Relaxed surfaces of Ba2SrO3 (Immm)

Miller indices refer to the conventional cell with roughly a = 3.9 Å, b = 5.5 Å, c = 11.7 Å. A slab's termination, or an adsorbate's site, needn't be the most stable one. Unless it was free, the lattice is the bulk crystal's, which may come from another functional.

A (103) slab (10 Ba, 15 O and 5 Sr atoms), relaxed in r2SCAN:
30
Lattice="5.4175 0 0 -2.7087 8.1301 0 0 0 26.8451" pbc="T T F"
Ba 2.709 2.695 7.943
Ba 0 5.511 7.971
O 2.709 0.019 8.148
O 0 2.533 8.108
O 2.709 5.534 8.193
Sr 2.709 8.118 8.185
O 0 5.467 10.61
Ba 2.709 0.041 10.746
Ba 0 2.779 10.702
O 2.709 2.825 10.702
Sr 2.709 5.427 10.68
O 2.709 8.028 10.651
O 2.709 5.334 13.285
O 0 2.766 13.423
Sr 2.709 2.766 13.423
Ba 0 5.462 13.391
Ba 0 0.069 13.455
O 2.709 0.197 13.56
O 2.709 2.706 16.143
Ba 0 2.753 16.143
Ba 2.709 5.49 16.099
O 0 0.064 16.235
Sr 2.709 0.104 16.165
O 0 5.633 16.194
O 0 2.998 18.737
Sr 0 5.543 18.66
O 2.709 5.512 18.697
O 0 8.127 18.652
Ba 0 0.02 18.874
Ba 2.709 2.836 18.902

A (010) slab (10 Ba, 15 O and 5 Sr atoms), relaxed in r2SCAN:
30
Lattice="3.8128 0 0 0 11.5564 0 0 0 26.635" pbc="T T F"
Ba 0 3.836 7.886
Ba 0 7.721 7.886
Sr 0 0 8.029
O 1.906 1.808 8.033
O 1.906 9.749 8.033
O 1.906 5.778 8.064
O 0 3.981 10.528
Sr 1.906 5.778 10.545
O 0 7.575 10.528
O 0 0 10.589
Ba 1.906 1.928 10.626
Ba 1.906 9.628 10.626
Sr 0 0 13.317
O 1.906 1.794 13.317
Ba 0 3.881 13.317
O 1.906 5.778 13.317
Ba 0 7.676 13.317
O 1.906 9.762 13.317
O 0 0 16.046
Ba 1.906 1.928 16.009
Ba 1.906 9.628 16.009
O 0 3.981 16.107
Sr 1.906 5.778 16.09
O 0 7.575 16.107
Sr 0 0 18.606
O 1.906 1.808 18.602
O 1.906 5.778 18.571
O 1.906 9.749 18.602
Ba 0 3.836 18.749
Ba 0 7.721 18.749

A (105) slab (12 Ba, 18 O and 6 Sr atoms), relaxed in r2SCAN:
36
Lattice="5.4175 0 0 -2.7087 11.1467 0 0 0 26.9757" pbc="T T F"
Ba 0 2.31 7.891
O 2.709 2.374 8.191
O 0 4.651 8.734
Sr 2.709 4.667 8.814
Ba 0 7.279 9.201
O 2.709 7.157 9.364
Ba 2.709 9.849 9.828
O 0 9.855 10.078
O 0 1.369 10.304
Sr 2.709 1.298 10.376
O 2.709 3.955 11.196
Ba 0 3.976 11.275
Ba 2.709 6.641 11.925
O 0 6.725 11.862
Sr 0 9.275 12.441
O 2.709 9.327 12.36
O 2.709 0.66 12.998
Ba 0 0.758 13.078
Ba 2.709 3.337 13.897
O 0 3.435 13.978
Sr 0 5.967 14.535
O 2.709 5.915 14.616
O 0 8.517 15.114
Ba 2.709 8.601 15.05
Ba 2.709 0.119 15.701
O 0 0.14 15.78
Sr 0 2.797 16.599
O 2.709 2.726 16.671
O 0 5.387 16.898
Ba 2.709 5.393 17.148
O 2.709 8.085 17.611
Ba 0 7.963 17.775
O 0 10.59 18.242
Sr 2.709 10.574 18.162
O 0 1.721 18.785
Ba 2.709 1.785 19.085

A (101) slab (8 Ba, 12 O and 4 Sr atoms), relaxed in r2SCAN:
24
Lattice="5.4175 0 0 -2.7087 6.0846 0 0 0 29.1681" pbc="T T F"
Ba 2.709 2.185 7.89
O 0 2.102 8.185
O 2.709 0.149 9.258
Sr 0 0.051 9.352
Ba 0 3.746 10.139
O 2.709 3.665 10.092
O 0 1.004 11.598
Ba 2.709 1.276 11.605
O 0 4.874 12.771
Sr 2.709 4.895 12.822
Ba 0 2.499 13.953
O 2.709 2.642 14.064
O 2.709 5.944 15.104
Ba 2.709 0.002 15.215
Sr 2.709 3.691 16.346
O 0 3.712 16.397
Ba 0 1.225 17.563
O 2.709 1.497 17.57
Ba 0 4.839 19.029
O 2.709 4.92 19.076
Sr 2.709 2.45 19.816
O 0 2.351 19.91
O 2.709 0.399 20.983
Ba 0 0.315 21.278
